Relaxed crystal structures

Zr10Ga3Bi3 (P-62m), relaxed in r2SCAN:
{"group": "P-62m", "cell": {"a": 8.406, "c": 5.759}, "sites": [["Zr", "3f", 0.2522, 0, 0], ["Zr", "3g", 0.7579, 0, 0.5], ["Zr", "4h", "1/3", "2/3", 0.2387], ["Ga", "3f", 0.6153, 0, 0], ["Bi", "3g", 0.3978, 0, 0.5]]}

Zr10In3Sb3 (P-62m), relaxed in r2SCAN:
{"group": "P-62m", "cell": {"a": 8.512, "c": 5.782}, "sites": [["Zr", "3f", 0.2483, 0, 0], ["Zr", "3g", 0.753, 0, 0.5], ["Zr", "4h", "1/3", "2/3", 0.2494], ["In", "3f", 0.6093, 0, 0], ["Sb", "3g", 0.3917, 0, 0.5]]}

Ti10Ga3As3 (P-62m), relaxed in r2SCAN:
{"group": "P-62m", "cell": {"a": 7.546, "c": 5.187}, "sites": [["Ti", "3f", 0.2508, 0, 0], ["Ti", "3g", 0.7501, 0, 0.5], ["Ti", "4h", "1/3", "2/3", 0.2499], ["Ga", "3f", 0.6112, 0, 0], ["As", "3g", 0.3894, 0, 0.5]]}

Zr10In3Bi3 (P-62m), relaxed in r2SCAN:
{"group": "P-62m", "cell": {"a": 8.601, "c": 5.828}, "sites": [["Zr", "3f", 0.2489, 0, 0], ["Zr", "3g", 0.7579, 0, 0.5], ["Zr", "4h", "1/3", "2/3", 0.2453], ["In", "3f", 0.6115, 0, 0], ["Bi", "3g", 0.3947, 0, 0.5]]}

Ti10In3Sb3 (P-62m), relaxed in r2SCAN:
{"group": "P-62m", "cell": {"a": 8.031, "c": 5.412}, "sites": [["Ti", "3f", 0.2452, 0, 0], ["Ti", "3g", 0.7591, 0, 0.5], ["Ti", "4h", "1/3", "2/3", 0.2505], ["In", "3f", 0.6095, 0, 0], ["Sb", "3g", 0.3924, 0, 0.5]]}
